Relaxed surfaces of SbLi2Ag (F-43m)

Miller indices refer to the conventional cell with roughly a = 6.5 Å. A slab's termination, or an adsorbate's site, needn't be the most stable one. Unless it was free, the lattice is the bulk crystal's, which may come from another functional.

A (111) slab (8 Ag, 16 Li and 8 Sb atoms), relaxed in r2SCAN+rVV10 with the first 14 atoms held:
32
Lattice="4.6544 0 0 0 8.0617 0 0 0 29.6013" pbc="T T F"
Ag 0 0 11.95
Ag 2.327 4.031 11.95
Sb 0 2.687 12.901
Sb 2.327 6.718 12.901
Li 2.327 1.344 13.851
Li 0 5.374 13.851
Li 0 0 14.801
Li 2.327 4.031 14.801
Ag 0 2.687 15.751
Ag 2.327 6.718 15.751
Sb 2.327 1.344 16.701
Sb 0 5.374 16.701
Li 0 0 17.651
Li 2.327 4.031 17.651
Li 0 2.623 7.557
Ag 2.327 1.29 8.55
Ag 0 5.357 8.538
Sb 2.327 3.967 8.93
Sb 0 8.055 9.055
Li 2.327 6.673 9.619
Li 0 2.679 10.167
Li 2.327 1.222 11.154
Li 0 5.469 11.157
Li 0 2.742 18.621
Li 2.327 6.676 18.558
Ag 2.327 1.319 19.404
Ag 0 5.454 19.623
Sb 2.327 3.992 20.51
Sb 0 0.105 20.745
Li 0 2.977 21.324
Li 2.327 6.575 21.352
Li 2.327 1.4 21.944

A (110) slab (7 Ag, 14 Li and 7 Sb atoms), relaxed in r2SCAN+rVV10:
28
Lattice="4.6544 0 0 0 6.5824 0 0 0 28.3633" pbc="T T F"
Sb 0 0.024 7.027
Li 2.327 5.214 7.156
Li 0 3.152 7.378
Ag 2.327 1.407 7.56
Li 0 1.505 9.495
Sb 2.327 3.374 9.486
Ag 0 5.063 9.46
Li 2.327 6.455 9.714
Li 0 3.318 11.732
Ag 2.327 1.692 11.825
Sb 0 0.012 11.877
Li 2.327 4.929 11.93
Li 2.327 0.068 14.182
Li 0 1.709 14.182
Sb 2.327 3.285 14.182
Ag 0 4.923 14.182
Li 2.327 4.929 16.433
Sb 0 0.012 16.487
Ag 2.327 1.692 16.538
Li 0 3.318 16.632
Li 2.327 6.455 18.65
Li 0 1.505 18.868
Sb 2.327 3.374 18.877
Ag 0 5.063 18.903
Ag 2.327 1.407 20.803
Li 0 3.152 20.986
Li 2.327 5.214 21.208
Sb 0 0.024 21.336

A (111) slab (4 Ag, 8 Li and 4 Sb atoms), relaxed in r2SCAN+rVV10 with the first 6 atoms held:
16
Lattice="4.6544 0 0 -2.3272 4.0309 0 0 0 28.6513" pbc="T T F"
Ag 0 0 11.95
Sb 0 2.687 12.901
Li 2.327 1.344 13.851
Li 0 0 14.801
Ag 0 2.687 15.751
Sb 2.327 1.344 16.701
Li 0 2.687 7.402
Ag 2.327 1.344 8.424
Sb 0 0 8.9
Li 0 2.687 10.113
Li 2.327 1.344 11.194
Li 0 0 17.72
Li 0 2.687 18.749
Ag 2.327 1.344 19.637
Sb 0 0 20.508
Li 0 2.687 21.486

A (331) slab (7 Ag, 14 Li and 7 Sb atoms), relaxed in r2SCAN+rVV10 with the first 10 atoms held:
28
Lattice="4.6544 0 0 2.3272 10.1441 0 0 0 24.5932" pbc="T T F"
Ag 2.327 9.076 10.598
Sb 4.654 7.475 10.975
Li 2.327 5.873 11.353
Li 4.654 4.271 11.73
Ag 2.327 2.67 12.108
Sb 4.654 1.068 12.485
Li 4.654 9.61 12.863
Li 2.327 8.009 13.24
Ag 4.654 6.407 13.618
Sb 2.327 4.805 13.995
Li 4.654 2.942 7.459
Sb 2.327 10.041 7.837
Ag 2.327 1.363 8.029
Li 4.654 8.716 8.295
Li 2.327 6.982 8.809
Sb 2.327 3.836 9.233
Ag 4.654 5.318 9.25
Li 4.654 1.976 9.888
Li 2.327 0.405 10.449
Li 4.654 3.015 14.444
Li 2.327 1.35 14.725
Ag 4.654 0.017 15.305
Sb 4.654 8.523 15.497
Li 2.327 7.167 15.879
Li 4.654 5.033 16.121
Ag 2.327 3.375 16.362
Sb 4.654 2.2 17.172
Li 2.327 0.611 17.429

A (100) slab (10 Ag, 20 Li and 10 Sb atoms), relaxed in r2SCAN+rVV10:
40
Lattice="6.5824 0 0 0 6.5824 0 0 0 30.8559" pbc="T T F"
Li 1.646 1.646 7.382
Ag 1.646 4.937 7.826
Sb 6.425 0.09 8.706
Sb 3.449 3.201 8.706
Li 6.26 3.304 8.874
Li 3.614 6.57 8.874
Ag 1.646 1.646 10.328
Li 1.646 4.937 10.441
Li 4.937 1.646 10.632
Ag 4.937 4.937 10.624
Li 0.126 0.029 12.113
Sb 3.226 0.015 12.129
Sb 0.065 3.276 12.129
Li 3.165 3.262 12.113
Ag 4.937 1.646 13.708
Li 4.937 4.937 13.682
Li 1.646 1.646 13.883
Ag 1.646 4.937 13.856
Li 3.394 0 15.428
Sb 6.527 0 15.428
Sb 3.346 3.291 15.428
Li 6.48 3.291 15.428
Ag 1.646 1.646 17
Li 1.646 4.937 16.973
Ag 4.937 4.937 17.148
Li 4.937 1.646 17.174
Sb 0.065 3.307 18.727
Li 3.165 3.32 18.743
Li 0.126 6.553 18.743
Sb 3.226 6.567 18.727
Ag 4.937 1.646 20.232
Li 4.937 4.937 20.224
Li 1.646 1.646 20.415
Ag 1.646 4.937 20.528
Li 3.614 0.013 21.982
Li 6.26 3.279 21.982
Sb 3.449 3.381 22.15
Sb 6.425 6.492 22.15
Ag 1.646 1.646 23.03
Li 1.646 4.937 23.474
